Relaxed crystal structures

EuSi2 (I41/amd), relaxed in r2SCAN:
{"group": "I4_1/amd", "origin": 2, "cell": {"a": 4.269, "c": 13.648}, "sites": [["Eu", "4a", 0, 0.75, 0.125], ["Si", "8e", 0, 0.25, 0.2905]]}

EuRhSi (I41md), relaxed in r2SCAN:
{"group": "I4_1md", "cell": {"a": 4.277, "c": 13.736}, "sites": [["Eu", "4a", 0, 0, 0], ["Si", "4a", 0, 0, 0.4188], ["Rh", "4a", 0, 0, 0.5894]]}

EuPdSi (I41md), relaxed in r2SCAN:
{"group": "I4_1md", "cell": {"a": 4.275, "c": 14.265}, "sites": [["Eu", "4a", 0, 0, 0], ["Si", "4a", 0, 0, 0.4167], ["Pd", "4a", 0, 0, 0.5854]]}

EuNiSi (I41md), relaxed in r2SCAN:
{"group": "I4_1md", "cell": {"a": 4.148, "c": 13.593}, "sites": [["Eu", "4a", 0, 0, 0], ["Si", "4a", 0, 0, 0.4182], ["Ni", "4a", 0, 0, 0.5878]]}

EuAuSi (I41md), relaxed in r2SCAN:
{"group": "I4_1md", "cell": {"a": 4.283, "c": 14.906}, "sites": [["Eu", "4a", 0, 0, 0], ["Si", "4a", 0, 0, 0.4177], ["Au", "4a", 0, 0, 0.5844]]}

Eu2RhSi3 (C2221), relaxed in r2SCAN:
{"group": "C222_1", "cell": {"a": 5.952, "b": 14.217, "c": 5.897}, "sites": [["Eu", "4a", 0.7588, 0, 0], ["Eu", "4b", 0, 0.247, 0.25], ["Rh", "4b", 0, 0.8336, 0.25], ["Si", "4b", 0, 0.6673, 0.25], ["Si", "8c", 0.2595, 0.915, 1.0074]]}

EuGeSi (I41md), relaxed in r2SCAN:
{"group": "I4_1md", "cell": {"a": 4.388, "c": 13.825}, "sites": [["Eu", "4a", 0, 0, 0], ["Si", "4a", 0, 0, 0.4147], ["Ge", "4a", 0, 0, 0.5845]]}

LaEuSi4 (I-4m2), relaxed in r2SCAN:
{"group": "I-4m2", "cell": {"a": 4.344, "c": 13.617}, "sites": [["Eu", "2a", 0, 0, 0], ["La", "2c", 0, 0.5, 0.25], ["Si", "4e", 0, 0, 0.4151], ["Si", "4f", 0, 0.5, 0.6649]]}

EuRuSi (P4/nmm), relaxed in r2SCAN:
{"group": "P4/nmm", "origin": 2, "cell": {"a": 4.256, "c": 6.886}, "sites": [["Eu", "2c", 0.25, 0.25, 0.6729], ["Ru", "2a", 0.75, 0.25, 0], ["Si", "2c", 0.25, 0.25, 0.1612]]}

BaEuSi4 (I-4m2), relaxed in r2SCAN:
{"group": "I-4m2", "cell": {"a": 4.491, "c": 13.873}, "sites": [["Eu", "2a", 0, 0, 0], ["Ba", "2c", 0, 0.5, 0.25], ["Si", "4e", 0, 0, 0.418], ["Si", "4f", 0, 0.5, 0.6632]]}
